Relaxed structures: I4/mcm KN3(100) on Ia-3 Gd2O3(110)

4 cells of KN3(100) on 2 of Gd2O3(110), with [01-1] along [1-1-1]; the film is strained by +1.6% and −4.5% in the plane and +3.4% along its normal. The learned potential PET-MAD placed the film on the substrate, for up to three pairs of terminations. DFT then relaxed up to 6 Å on each side of the interface, with the rest of the substrate held and the rest of the film rigid, and the same atoms of each slab alone.

The interface (80 Gd, 48 K, 144 N and 120 O atoms), relaxed in r2SCAN+rVV10:
392
Lattice="9.281 0 0 3.0936 17.5004 0 0 0 50.4" pbc="T T F"
O 0.875 4.303 7.038
O 7.063 13.053 7.038
O 3.855 2.333 7.104
O 10.042 11.083 7.104
Gd 4.344 0.209 7.237
Gd 10.531 8.959 7.237
O 6.716 5.975 7.269
O 2.48 7.079 7.317
O 3.622 14.725 7.269
O 8.668 15.829 7.317
Gd 1.564 2.264 7.412
Gd 4.66 6.597 7.427
Gd 7.751 11.014 7.412
Gd 10.847 15.347 7.427
O 2.286 0.023 7.638
O 8.636 2.017 7.609
Gd 8.044 4.229 7.573
O 8.473 8.773 7.638
O 5.543 10.767 7.609
Gd 4.95 12.979 7.573
Gd 1.751 5.41 8.731
Gd 7.938 14.16 8.731
O 5.312 7.934 8.945
O 11.499 16.684 8.945
O 5.322 0.85 9.02
O 4.087 5.288 9.008
Gd 7.532 7.345 9.021
O 2.228 9.601 9.02
O 10.274 14.038 9.008
Gd 4.438 16.096 9.021
Gd 4.469 3.035 9.112
Gd 10.656 11.785 9.112
O 6.683 3.417 9.243
O 3.59 12.168 9.243
Gd 7.563 1.28 9.343
O 2.132 3.162 9.312
O 8.815 5.474 9.256
Gd 4.469 10.03 9.343
O 8.32 11.912 9.312
O 5.721 14.224 9.256
O 2.097 6.539 10.736
O 8.542 8.64 10.656
O 8.285 15.289 10.736
O 5.448 17.39 10.656
Gd 4.433 6.729 10.781
Gd 10.62 15.48 10.781
O 8.81 2.337 10.913
O 5.716 11.087 10.913
Gd 4.632 0 11.006
Gd 7.743 4.38 10.995
Gd 10.819 8.751 11.006
Gd 4.649 13.13 10.995
O 6.663 6.421 11.055
O 3.569 15.171 11.055
Gd 1.75 2.035 11.221
O 4.095 2.215 11.23
Gd 7.938 10.786 11.221
O 10.282 10.966 11.23
O 6.93 0.077 11.313
O 3.837 8.827 11.313
Gd 7.928 7.519 12.595
Gd 4.835 16.269 12.595
O 6.676 3.268 12.666
O 4.104 5.64 12.679
O 3.582 12.018 12.666
O 10.291 14.39 12.679
Gd 7.928 1.368 12.832
O 8.792 5.319 12.761
Gd 1.741 5.743 12.832
Gd 4.835 10.118 12.832
O 5.699 14.069 12.761
Gd 7.928 14.493 12.832
O 2.083 3.5 12.904
O 8.271 12.25 12.904
O 0.856 0.821 12.998
O 10.137 7.937 12.986
O 7.043 9.571 12.998
O 7.043 16.687 12.986
Gd 4.447 3.418 13.07
Gd 10.634 12.169 13.07
O 3.95 8.743 14.407
O 10.137 17.493 14.407
Gd 7.54 4.512 14.489
O 6.926 6.802 14.502
Gd 4.447 13.262 14.489
O 3.833 15.552 14.502
O 3.833 1.873 14.632
O 10.02 10.623 14.632
Gd 1.547 2.188 14.727
Gd 4.641 6.563 14.727
Gd 7.734 10.938 14.727
Gd 10.828 15.313 14.727
O 8.542 2.502 14.821
O 5.448 11.252 14.821
O 5.331 4.383 15.046
O 2.355 6.324 14.952
Gd 1.741 8.613 14.964
O 11.519 13.133 15.046
O 8.542 15.074 14.952
Gd 7.928 17.363 14.964
Gd 7.928 0.957 16.384
Gd 4.835 9.707 16.384
O 1.01 0.875 16.549
O 2.238 3.554 16.455
O 8.425 5.189 16.468
O 7.197 9.626 16.549
O 8.425 12.304 16.455
O 5.331 13.939 16.468
Gd 4.447 3.007 16.621
Gd 7.54 7.382 16.621
Gd 10.634 11.757 16.621
Gd 4.447 16.132 16.621
O 9.77 7.807 16.693
O 6.676 16.557 16.693
O 5.699 1.107 16.787
O 5.177 7.485 16.774
O 2.605 9.857 16.787
O 11.364 16.235 16.774
Gd 1.353 5.606 16.859
Gd 7.54 14.356 16.859
O 5.448 4.3 18.196
O 2.355 13.05 18.196
O 8.271 2.14 18.291
Gd 1.353 2.325 18.278
O 5.177 10.891 18.291
Gd 7.54 11.075 18.278
O 2.605 6.7 18.421
O 8.792 15.45 18.421
Gd 4.641 0 18.516
Gd 7.734 4.375 18.516
Gd 1.547 8.75 18.516
Gd 4.641 13.125 18.516
O 3.582 2.05 18.61
O 9.77 10.8 18.61
O 7.197 6.61 18.741
O 4.104 15.36 18.741
O 10.02 4.45 18.835
Gd 4.835 6.426 18.753
O 6.926 13.201 18.835
Gd 11.022 15.176 18.753
Gd 11.038 11.906 20.15
Gd 4.848 3.153 20.177
O 9.739 7.622 20.204
O 1.017 1.257 20.257
O 2.616 9.697 20.299
O 7.199 10.006 20.276
O 6.669 16.39 20.257
O 5.7 0.934 20.359
Gd 7.929 1.362 20.382
Gd 1.768 5.74 20.371
Gd 4.831 10.144 20.408
Gd 7.926 14.48 20.415
O 5.179 7.895 20.49
O 10.12 13.934 20.545
O 11.37 16.617 20.457
O 7.051 3.581 20.563
O 3.987 5.221 20.607
Gd 7.509 7.789 20.64
O 3.975 12.348 20.611
Gd 4.423 16.55 20.625
O 3.822 2.388 22.047
O 0.89 4.352 21.951
Gd 10.618 8.853 22
O 9.968 11.128 21.985
Gd 4.449 0.103 22.095
O 7.079 13.08 22.06
O 3.84 15.014 22.239
Gd 1.557 2.196 22.34
O 6.878 6.285 22.272
O 2.341 6.875 22.316
Gd 4.596 6.629 22.404
Gd 7.721 10.895 22.366
Gd 10.782 15.267 22.358
O 8.522 15.585 22.408
O 8.541 1.985 22.476
O 5.436 10.699 22.547
Gd 7.91 4.253 22.604
O 2.224 0.008 22.673
O 8.414 8.708 22.699
Gd 4.838 13.036 22.671
Gd 1.731 5.29 23.799
O 2.389 9.563 23.787
O 11.532 16.8 23.789
Gd 7.982 13.97 23.936
O 4.03 5.208 24.001
Gd 10.646 11.645 24.013
O 10.276 13.826 23.978
O 5.34 0.795 24.071
Gd 4.432 3.031 24.103
Gd 7.532 7.29 24.138
Gd 4.347 16.17 24.06
Gd 7.482 1.22 24.19
O 6.676 3.314 24.164
O 2.105 3.148 24.329
O 8.863 5.558 24.263
O 5.401 7.997 24.293
Gd 4.384 10.024 24.308
O 3.571 12.152 24.255
O 8.374 11.75 24.385
O 5.775 14.502 24.386
N 9.257 1.52 26.011
N 1.499 6.856 26.017
N 1.004 0.958 26.105
N 2.016 0.377 26.191
K 4.076 6.465 26.234
N 9.837 7.517 26.196
N 6.7 6.059 26.319
N 5.663 10.92 26.287
N 8.861 8.162 26.36
N 8.179 14.726 26.355
N 3.029 15.879 26.437
K 7.806 17.401 26.44
N 1.898 10.635 26.456
N 4.612 2.667 26.583
K 2.446 13.301 26.635
K 9.928 4.166 26.754
K 8.473 10.902 26.829
N 2.611 9.908 27.034
K 5.5 14.929 27.033
N 11.423 16.358 27.026
N 5.337 11.688 27.11
N 7.03 5.359 27.188
N 8.599 14.04 27.209
N 3.956 3.319 27.307
K 6.163 8.518 27.265
K 7.112 2.093 27.534
N 3.334 9.183 27.621
N 10.53 16.835 27.635
N 5.025 12.45 27.945
N 3.313 3.974 28.035
N 7.366 4.659 28.078
N 9.013 13.351 28.065
N 9.269 2.446 29.3
N 1.324 5.876 29.31
N 5.404 6.915 29.301
N 6.973 10.257 29.267
N 3.168 14.689 29.268
N 6.981 15.703 29.254
N 5.208 1.459 29.39
N 10.743 11.16 29.417
K 9.692 15.158 30.044
K 2.624 2.119 30.099
K 8.071 6.368 30.14
K 1.644 8.518 30.098
K 4.185 10.803 30.064
N 6.41 16.251 30.123
N 5.828 0.927 30.234
N 8.741 3.027 30.178
K 5.305 4.262 30.176
N 1.927 5.362 30.172
N 4.866 7.476 30.182
N 7.514 9.704 30.155
K 6.98 12.957 30.195
N 3.665 14.117 30.165
K 12.305 17.302 30.194
N 10.238 11.784 30.268
N 8.204 3.607 31.047
N 2.541 4.84 31.036
N 8.053 9.148 31.038
N 5.837 16.805 30.99
N 6.455 0.392 31.074
N 4.329 8.037 31.065
N 9.723 12.424 31.117
N 4.171 13.541 31.06
N 1.076 1.469 32.267
N 4.273 2.588 32.267
N 6.49 5.844 32.267
N 9.687 6.963 32.267
N 2.623 10.219 32.267
N 5.82 11.338 32.267
N 8.037 14.594 32.267
N 11.234 15.713 32.267
K 7.318 2.031 33.25
K 3.451 6.406 33.25
K 8.865 10.781 33.25
K 4.998 15.156 33.25
N 1.321 0.937 33.288
N 4.029 3.125 33.286
K 10.024 4.218 33.326
N 6.734 5.312 33.288
N 9.443 7.5 33.286
K 6.157 8.593 33.326
N 2.867 9.687 33.288
N 5.576 11.875 33.286
K 11.571 12.968 33.326
N 8.281 14.062 33.288
N 10.99 16.25 33.286
K 7.704 17.343 33.326
N 1.567 0.403 34.307
N 3.785 3.661 34.305
N 6.981 4.778 34.307
N 9.199 8.036 34.305
N 3.114 9.153 34.307
N 5.332 12.411 34.305
N 8.528 13.528 34.307
N 10.746 16.787 34.305
N 5.716 1.469 35.399
N 8.914 2.588 35.399
N 1.849 5.844 35.399
N 5.046 6.963 35.399
N 7.263 10.219 35.399
N 10.46 11.338 35.399
N 3.396 14.594 35.399
N 6.593 15.713 35.399
N 5.961 0.937 36.42
K 2.678 2.031 36.382
N 8.67 3.125 36.418
N 2.094 5.312 36.42
K 8.091 6.406 36.382
N 4.803 7.5 36.418
N 7.508 9.687 36.42
K 4.224 10.781 36.382
N 10.217 11.875 36.418
N 3.641 14.062 36.42
K 9.638 15.156 36.382
N 6.35 16.25 36.418
K 5.383 4.218 36.458
K 10.797 8.593 36.458
K 6.93 12.968 36.458
K 12.344 17.343 36.458
N 6.208 0.403 37.439
N 8.425 3.661 37.437
N 2.341 4.778 37.439
N 4.558 8.036 37.437
N 7.755 9.153 37.439
N 9.972 12.411 37.437
N 3.888 13.528 37.439
N 6.105 16.787 37.437
N 0.823 1.46 38.648
N 4.534 2.6 38.643
N 6.236 5.835 38.648
N 9.948 6.975 38.643
N 2.369 10.21 38.648
N 6.08 11.351 38.643
N 7.783 14.585 38.648
N 11.494 15.726 38.643
N 1.352 0.897 39.53
N 4.002 3.162 39.525
N 6.766 5.272 39.53
N 9.416 7.537 39.525
N 2.899 9.647 39.53
N 5.548 11.913 39.525
N 8.313 14.022 39.53
N 10.962 16.288 39.525
K 7.316 2.03 39.577
K 10.023 4.22 39.646
K 3.449 6.405 39.577
K 6.156 8.595 39.646
K 8.862 10.78 39.577
K 11.57 12.97 39.646
K 4.995 15.155 39.577
K 7.703 17.345 39.646
N 1.878 0.335 40.418
N 3.473 3.721 40.412
N 7.292 4.71 40.418
N 8.887 8.096 40.412
N 3.425 9.085 40.418
N 5.02 12.472 40.412
N 8.839 13.46 40.418
N 10.434 16.847 40.412
N 5.396 1.544 41.87
N 9.239 2.512 41.86
N 1.528 5.919 41.87
N 5.372 6.887 41.86
N 6.942 10.294 41.87
N 10.786 11.262 41.86
N 3.075 14.669 41.87
N 6.919 15.637 41.86
N 6.026 0.906 42.641
K 2.676 2.025 42.56
N 8.61 3.147 42.635
K 5.384 4.216 42.58
N 2.159 5.281 42.641
K 8.09 6.4 42.56
N 4.743 7.522 42.635
K 10.798 8.591 42.58
N 7.573 9.656 42.641
K 4.223 10.775 42.56
N 10.157 11.897 42.635
K 6.931 12.966 42.58
N 3.706 14.031 42.641
K 9.637 15.15 42.56
N 6.29 16.273 42.635
K 12.345 17.341 42.58
N 6.649 0.275 43.4
N 7.99 3.772 43.399
N 2.782 4.651 43.4
N 4.123 8.147 43.399
N 8.195 9.026 43.4
N 9.537 12.523 43.399
N 4.328 13.401 43.4
N 5.67 16.898 43.399

The strained slab of I4/mcm KN3(100) alone (48 K and 144 N atoms), relaxed in r2SCAN+rVV10:
192
Lattice="9.281 0 0 3.0936 17.5004 0 0 0 30.24" pbc="T T F"
N 0.63 1.599 6.572
N 4.718 2.45 6.565
N 6.06 5.978 6.567
N 10.145 6.826 6.569
N 2.192 10.353 6.566
N 6.275 11.205 6.565
N 7.606 14.724 6.565
N 11.689 15.579 6.567
N 1.262 0.969 7.325
N 4.1 3.085 7.324
N 6.681 5.346 7.327
N 9.52 7.46 7.323
N 2.813 9.72 7.325
N 5.653 11.838 7.324
N 8.228 14.093 7.325
N 11.067 16.212 7.325
K 7.317 2.032 7.417
K 0.751 4.213 7.432
K 3.461 6.403 7.418
K 6.164 8.592 7.426
K 8.874 10.78 7.412
K 2.3 12.966 7.43
K 5.007 15.155 7.411
K 7.716 17.337 7.427
N 1.901 0.332 8.093
N 3.474 3.728 8.099
N 7.309 4.706 8.102
N 8.888 8.103 8.093
N 3.442 9.08 8.1
N 5.024 12.479 8.097
N 8.858 13.455 8.1
N 10.439 16.854 8.098
N 5.42 1.53 9.574
N 9.229 2.528 9.575
N 1.553 5.905 9.575
N 5.362 6.905 9.572
N 6.968 10.28 9.572
N 10.776 11.279 9.572
N 3.103 14.657 9.573
N 6.91 15.654 9.571
K 2.684 2.031 10.322
K 8.098 6.408 10.322
K 4.231 10.782 10.322
K 9.646 15.157 10.323
K 5.391 4.218 10.402
K 1.523 8.593 10.4
K 6.938 12.968 10.4
K 3.072 17.343 10.4
N 5.947 0.97 10.464
N 8.704 3.091 10.464
N 2.08 5.345 10.465
N 4.837 7.468 10.462
N 7.494 9.721 10.463
N 10.251 11.842 10.462
N 3.628 14.096 10.464
N 6.384 16.216 10.461
N 8.176 3.658 11.349
N 4.31 8.032 11.348
N 8.023 9.159 11.349
N 9.724 12.407 11.347
N 5.856 16.781 11.346
N 6.475 0.408 11.351
N 2.608 4.783 11.351
N 4.155 13.533 11.35
N 1.084 1.473 12.535
N 4.281 2.592 12.536
N 6.498 5.848 12.535
N 9.695 6.967 12.536
N 2.631 10.223 12.535
N 5.828 11.342 12.536
N 8.045 14.598 12.535
N 11.242 15.717 12.536
K 7.326 2.035 13.518
K 3.459 6.41 13.518
K 8.873 10.785 13.518
K 5.006 15.16 13.518
N 1.329 0.941 13.556
N 4.038 3.129 13.554
K 0.751 4.222 13.594
N 6.743 5.316 13.556
N 9.452 7.504 13.554
K 6.165 8.597 13.594
N 2.876 9.691 13.556
N 5.584 11.879 13.554
K 2.298 12.972 13.594
N 8.29 14.066 13.556
N 10.998 16.255 13.554
K 7.712 17.347 13.594
N 1.575 0.407 14.576
N 3.793 3.665 14.573
N 6.989 4.782 14.576
N 9.207 8.04 14.573
N 3.122 9.157 14.576
N 5.34 12.415 14.573
N 8.536 13.532 14.576
N 10.754 16.791 14.573
N 5.725 1.473 15.667
N 8.922 2.592 15.668
N 1.858 5.848 15.667
N 5.055 6.967 15.668
N 7.271 10.223 15.667
N 10.469 11.342 15.668
N 3.405 14.598 15.667
N 6.601 15.717 15.668
N 5.969 0.941 16.688
K 2.686 2.035 16.65
N 8.678 3.129 16.686
K 5.392 4.222 16.726
N 2.102 5.316 16.688
K 8.1 6.41 16.65
N 4.811 7.504 16.686
K 1.525 8.597 16.726
N 7.516 9.691 16.688
K 4.233 10.785 16.65
N 10.225 11.879 16.686
K 6.939 12.972 16.726
N 3.649 14.066 16.688
K 9.646 15.16 16.65
N 6.358 16.255 16.686
K 3.072 17.347 16.726
N 6.216 0.407 17.708
N 8.434 3.665 17.705
N 2.349 4.782 17.708
N 4.566 8.04 17.705
N 7.763 9.157 17.708
N 9.98 12.415 17.705
N 3.896 13.532 17.708
N 6.113 16.791 17.705
N 0.831 1.464 18.916
N 4.542 2.604 18.911
N 6.245 5.839 18.916
N 9.956 6.979 18.911
N 2.378 10.214 18.916
N 6.089 11.354 18.911
N 7.792 14.589 18.916
N 11.503 15.73 18.911
N 1.361 0.901 19.799
K 7.324 2.034 19.845
N 4.01 3.166 19.793
N 6.774 5.276 19.799
K 3.457 6.409 19.845
N 9.424 7.542 19.793
N 2.907 9.651 19.799
K 8.871 10.784 19.845
N 5.557 11.917 19.793
N 8.321 14.026 19.799
K 5.003 15.159 19.845
N 10.971 16.292 19.793
K 0.75 4.224 19.914
K 6.164 8.599 19.914
K 2.297 12.974 19.914
K 7.711 17.349 19.914
N 1.887 0.339 20.686
N 3.481 3.725 20.681
N 7.301 4.714 20.686
N 8.895 8.1 20.681
N 3.434 9.089 20.686
N 5.028 12.476 20.681
N 8.848 13.464 20.686
N 10.442 16.851 20.681
N 5.404 1.548 22.138
N 9.248 2.516 22.128
N 1.537 5.923 22.138
N 5.381 6.891 22.128
N 6.951 10.298 22.138
N 10.794 11.266 22.128
N 3.083 14.673 22.138
N 6.927 15.641 22.128
K 2.685 2.029 22.828
K 5.393 4.22 22.848
K 8.098 6.404 22.828
K 1.525 8.595 22.848
K 4.231 10.779 22.828
K 6.939 12.97 22.848
K 9.645 15.154 22.828
K 3.072 17.345 22.848
N 6.034 0.91 22.91
N 8.619 3.151 22.903
N 2.167 5.285 22.91
N 4.752 7.526 22.903
N 7.581 9.66 22.91
N 10.165 11.901 22.903
N 3.714 14.035 22.91
N 6.298 16.276 22.903
N 6.657 0.279 23.668
N 7.998 3.776 23.668
N 2.79 4.654 23.668
N 4.131 8.151 23.668
N 8.204 9.03 23.668
N 9.545 12.527 23.668
N 4.337 13.405 23.668
N 5.678 16.902 23.668

The interface (80 Gd, 48 K, 144 N and 120 O atoms), relaxed in r2SCAN+rVV10:
392
Lattice="9.281 0 0 3.0936 17.5004 0 0 0 50.4" pbc="T T F"
O 5.227 0.868 7.022
O 2.133 9.618 7.022
Gd 1.771 5.185 7.093
O 3.972 5.198 7.14
O 5.501 8.121 7.061
Gd 7.958 13.935 7.093
O 10.16 13.948 7.14
O 11.689 16.871 7.061
Gd 4.447 2.975 7.288
O 8.865 5.6 7.252
Gd 7.497 7.336 7.292
Gd 10.635 11.725 7.288
O 5.771 14.35 7.252
Gd 4.403 16.086 7.292
Gd 7.387 1.198 7.444
O 2.098 3.131 7.365
O 6.569 3.303 7.428
Gd 4.294 9.949 7.444
O 8.285 11.882 7.365
O 3.475 12.053 7.428
Gd 4.451 6.703 8.641
O 8.517 8.646 8.62
Gd 10.639 15.453 8.641
O 5.423 17.396 8.62
O 2.084 6.516 8.762
O 8.271 15.266 8.762
O 8.79 2.303 8.913
Gd 7.774 4.33 8.878
Gd 10.799 8.736 8.942
O 5.696 11.053 8.913
Gd 4.681 13.081 8.878
Gd 7.705 17.487 8.942
O 6.686 6.398 9.049
O 3.593 15.149 9.049
Gd 1.705 2.024 9.222
Gd 7.893 10.774 9.222
O 6.862 0.111 9.287
O 4.056 2.179 9.289
O 3.769 8.861 9.287
O 10.243 10.929 9.289
Gd 7.948 7.495 10.644
Gd 4.854 16.245 10.644
O 6.68 3.291 10.685
O 4.108 5.671 10.662
O 3.587 12.041 10.685
O 10.296 14.421 10.662
O 8.806 5.331 10.774
O 5.712 14.081 10.774
Gd 7.919 1.392 10.85
O 2.074 3.515 10.921
Gd 1.743 5.739 10.859
Gd 4.826 10.142 10.85
O 8.261 12.266 10.921
Gd 7.931 14.49 10.859
O 0.865 0.794 11.022
O 10.114 7.917 11.007
O 7.052 9.545 11.022
O 7.021 16.668 11.007
Gd 4.456 3.442 11.081
Gd 10.643 12.193 11.081
O 3.95 8.743 12.37
O 10.137 17.493 12.37
Gd 7.54 4.512 12.452
O 6.926 6.802 12.465
Gd 4.447 13.262 12.452
O 3.833 15.552 12.465
O 3.833 1.873 12.595
O 10.02 10.623 12.595
Gd 1.547 2.188 12.69
Gd 4.641 6.563 12.69
Gd 7.734 10.938 12.69
Gd 10.828 15.313 12.69
O 8.542 2.502 12.784
O 5.448 11.252 12.784
O 2.355 6.324 12.915
Gd 1.741 8.613 12.927
O 8.542 15.074 12.915
Gd 7.928 17.363 12.927
O 5.331 4.383 13.009
O 11.519 13.133 13.009
Gd 7.928 0.957 14.347
Gd 4.835 9.707 14.347
O 2.238 3.554 14.418
O 8.425 5.189 14.431
O 8.425 12.304 14.418
O 5.331 13.939 14.431
O 1.01 0.875 14.513
O 7.197 9.626 14.513
Gd 4.447 3.007 14.584
Gd 7.54 7.382 14.584
Gd 10.634 11.757 14.584
Gd 4.447 16.132 14.584
O 5.177 7.485 14.738
O 9.77 7.807 14.656
O 11.364 16.235 14.738
O 6.676 16.557 14.656
O 5.699 1.107 14.75
Gd 1.353 5.606 14.822
O 2.605 9.857 14.75
Gd 7.54 14.356 14.822
Gd 1.353 2.325 16.241
O 5.448 4.3 16.159
Gd 7.54 11.075 16.241
O 2.355 13.05 16.159
O 8.271 2.14 16.254
O 5.177 10.891 16.254
O 2.605 6.7 16.384
O 8.792 15.45 16.384
Gd 4.641 0 16.479
Gd 7.734 4.375 16.479
Gd 1.547 8.75 16.479
Gd 4.641 13.125 16.479
O 3.582 2.05 16.573
O 9.77 10.8 16.573
Gd 4.835 6.426 16.716
O 7.197 6.61 16.704
Gd 11.022 15.176 16.716
O 4.104 15.36 16.704
O 10.02 4.45 16.798
O 6.926 13.201 16.798
Gd 4.835 3.144 18.136
Gd 11.022 11.894 18.136
O 1.01 1.265 18.22
O 9.77 7.643 18.207
O 7.197 10.015 18.22
O 6.676 16.393 18.207
O 5.699 0.943 18.302
O 2.605 9.694 18.302
Gd 7.928 1.368 18.373
Gd 1.741 5.743 18.373
O 5.177 7.875 18.445
Gd 4.835 10.118 18.373
Gd 7.928 14.493 18.373
O 11.364 16.625 18.445
O 7.043 3.562 18.527
O 3.95 5.196 18.539
O 3.95 12.312 18.527
O 10.137 13.946 18.539
Gd 7.54 7.794 18.611
Gd 4.447 16.544 18.611
O 0.837 4.369 19.929
Gd 4.44 0.147 20.042
Gd 10.626 8.893 20.021
O 7.054 13.114 19.959
O 3.853 2.437 20.057
O 10.014 11.18 20.055
Gd 1.555 2.181 20.237
O 6.929 6.247 20.198
O 3.828 14.983 20.164
Gd 10.822 15.304 20.248
Gd 4.651 6.572 20.253
O 2.363 6.889 20.337
Gd 7.734 10.921 20.279
O 8.532 15.633 20.377
O 2.225 0.008 20.53
O 8.548 1.952 20.509
Gd 7.936 4.228 20.503
O 5.444 10.704 20.505
Gd 4.855 12.975 20.468
O 8.414 8.732 20.616
Gd 1.786 5.333 21.906
O 5.351 0.869 22.028
O 4.123 5.25 22.035
O 5.33 7.945 22.032
O 2.249 9.599 21.978
Gd 7.945 14.104 21.973
O 11.478 16.675 21.974
O 10.262 13.98 22.054
Gd 4.467 3.035 22.201
Gd 10.608 11.738 22.224
Gd 4.423 16.12 22.171
O 2.093 3.08 22.285
O 6.749 3.431 22.335
O 8.819 5.467 22.349
Gd 7.524 7.353 22.267
O 8.271 11.834 22.346
O 3.585 12.203 22.27
O 5.697 14.219 22.299
Gd 7.593 1.243 22.509
Gd 4.492 10.023 22.529
O 2.467 0.01 23.455
O 2.156 6.575 23.659
Gd 4.411 6.804 23.731
O 8.492 8.73 23.725
Gd 10.623 15.491 23.718
Gd 10.805 8.683 23.873
Gd 4.62 13.197 23.874
O 8.254 15.314 23.863
Gd 4.695 0.04 23.979
Gd 7.88 4.364 23.991
O 5.73 11.249 24.036
O 3.479 15.059 23.962
Gd 1.794 1.896 24.101
O 8.873 2.31 24.062
O 6.527 6.135 24.151
O 6.913 0.018 24.29
O 3.987 2.327 24.316
O 3.754 8.863 24.28
Gd 7.96 10.769 24.256
O 10.26 10.912 24.328
N 9.865 4.75 25.939
K 3.251 10.489 26.238
N 3.311 13.179 26.158
N 1.518 0.381 26.31
N 6.906 3.934 26.335
K 4.231 3.977 26.273
N 8.001 12.431 26.28
N 2.477 13.988 26.299
N 3.954 6.648 26.433
N 2.971 7.292 26.436
N 2.013 7.953 26.404
N 6.999 9.556 26.431
N 10.928 14.808 26.408
N 4.857 0.33 26.519
K 7.924 0.417 26.503
K 6.713 6.774 26.7
K 8.23 15.166 26.652
N 9.6 5.399 26.886
N 4.992 16.96 26.927
N 7.346 3.345 27.248
N 6.295 10.068 27.215
N 8.67 12.027 27.164
N 4.405 1.089 27.28
K 9.307 8.9 27.649
K 5.567 13.287 27.554
N 5.377 16.048 27.563
K 1.212 2.629 27.671
N 9.315 6.033 27.838
N 5.589 10.58 28.007
N 9.32 11.617 28.047
N 3.955 1.857 28.053
N 7.788 2.754 28.16
N 5.865 5.066 29.232
N 9.072 17.093 29.294
N 0.503 0.628 29.43
N 7.313 8.317 29.432
N 2.143 9.417 29.386
N 7.571 13.867 29.361
N 2.16 4.193 29.547
N 3.626 12.913 29.473
K 3.246 0.088 30.119
N 5.328 5.602 30.126
K 10.214 13.247 30.135
K 5.882 2.337 30.222
K 8.565 4.584 30.186
K 4.738 8.938 30.176
N 6.982 14.377 30.242
N 9.598 16.558 30.195
N 9.245 1.2 30.305
K 1.993 6.753 30.254
N 7.916 7.802 30.298
N 10.853 9.967 30.254
K 7.453 11.102 30.297
N 4.14 12.283 30.32
K 3.6 15.536 30.282
N 2.651 3.53 30.381
N 4.787 6.148 31.027
N 10.272 10.516 31.119
N 6.389 14.885 31.123
N 10.13 16.01 31.099
N 8.705 1.78 31.174
N 3.141 2.863 31.217
N 8.527 7.289 31.164
N 4.66 11.649 31.165
N 4.81 0.711 32.35
N 7.027 3.967 32.349
N 0.943 5.086 32.35
N 3.16 8.342 32.349
N 6.357 9.461 32.35
N 8.573 12.717 32.349
N 2.49 13.836 32.35
N 4.706 17.092 32.349
K 7.855 0.154 33.332
K 3.988 4.529 33.332
K 9.402 8.904 33.332
K 5.535 13.279 33.332
N 4.566 1.248 33.368
K 1.28 2.341 33.408
N 7.271 3.435 33.37
N 9.98 5.623 33.368
K 6.694 6.716 33.408
N 3.404 7.81 33.37
N 6.113 9.998 33.368
K 2.827 11.091 33.408
N 8.818 12.185 33.37
N 11.527 14.373 33.368
K 8.241 15.466 33.408
N 4.951 16.56 33.37
N 4.322 1.784 34.387
N 7.518 2.901 34.389
N 9.736 6.159 34.387
N 3.651 7.276 34.389
N 5.869 10.534 34.387
N 9.065 11.651 34.389
N 11.282 14.909 34.387
N 5.198 16.026 34.389
N 0.169 0.711 35.482
N 2.386 3.967 35.481
N 5.583 5.086 35.482
N 7.8 8.342 35.481
N 1.716 9.461 35.482
N 3.933 12.717 35.481
N 7.13 13.836 35.482
N 9.347 17.092 35.481
K 3.214 0.154 36.464
N 9.207 1.248 36.5
K 5.92 2.341 36.54
N 2.631 3.435 36.502
K 8.628 4.529 36.464
N 5.34 5.623 36.5
K 2.053 6.716 36.54
N 8.045 7.81 36.502
K 4.761 8.904 36.464
N 10.754 9.998 36.5
K 7.467 11.091 36.54
N 4.178 12.185 36.502
K 10.175 13.279 36.464
N 6.886 14.373 36.5
K 3.6 15.466 36.54
N 9.591 16.56 36.502
N 8.962 1.784 37.519
N 2.877 2.901 37.521
N 5.095 6.159 37.519
N 8.291 7.276 37.521
N 10.509 10.534 37.519
N 4.424 11.651 37.521
N 6.642 14.909 37.519
N 9.838 16.026 37.521
N 5.07 0.723 38.725
N 6.773 3.958 38.73
N 1.203 5.098 38.725
N 2.906 8.333 38.73
N 6.617 9.473 38.725
N 8.32 12.708 38.73
N 2.75 13.848 38.725
N 4.453 17.083 38.73
N 4.538 1.285 39.607
N 7.303 3.395 39.613
N 9.952 5.66 39.607
N 3.436 7.77 39.613
N 6.085 10.035 39.607
N 8.85 12.145 39.613
N 11.499 14.411 39.607
N 4.983 16.52 39.613
K 7.852 0.153 39.659
K 1.279 2.343 39.728
K 3.985 4.528 39.659
K 6.693 6.718 39.728
K 9.399 8.903 39.659
K 2.825 11.093 39.728
K 5.532 13.278 39.659
K 8.239 15.468 39.728
N 4.01 1.844 40.495
N 7.829 2.832 40.5
N 9.423 6.219 40.495
N 3.962 7.207 40.5
N 5.556 10.594 40.495
N 9.376 11.583 40.5
N 10.97 14.969 40.495
N 5.509 15.958 40.5
N 0.495 0.634 41.942
N 5.909 5.01 41.942
N 2.042 9.385 41.942
N 7.456 13.76 41.942
N 2.065 4.042 41.952
N 7.479 8.417 41.952
N 3.612 12.792 41.952
N 9.026 17.167 41.952
K 3.213 0.148 42.642
K 8.627 4.523 42.642
K 4.76 8.898 42.642
K 10.174 13.273 42.642
N 9.147 1.27 42.717
K 5.921 2.339 42.662
N 2.696 3.404 42.724
N 5.28 5.645 42.717
K 2.054 6.714 42.662
N 8.11 7.779 42.724
N 10.694 10.02 42.717
K 7.468 11.089 42.662
N 4.243 12.154 42.724
N 6.827 14.395 42.717
K 3.601 15.464 42.662
N 9.657 16.529 42.724
N 8.527 1.895 43.482
N 3.318 2.773 43.482
N 4.66 6.27 43.482
N 8.732 7.148 43.482
N 10.074 10.645 43.482
N 4.865 11.524 43.482
N 6.207 15.02 43.482
N 10.279 15.899 43.482
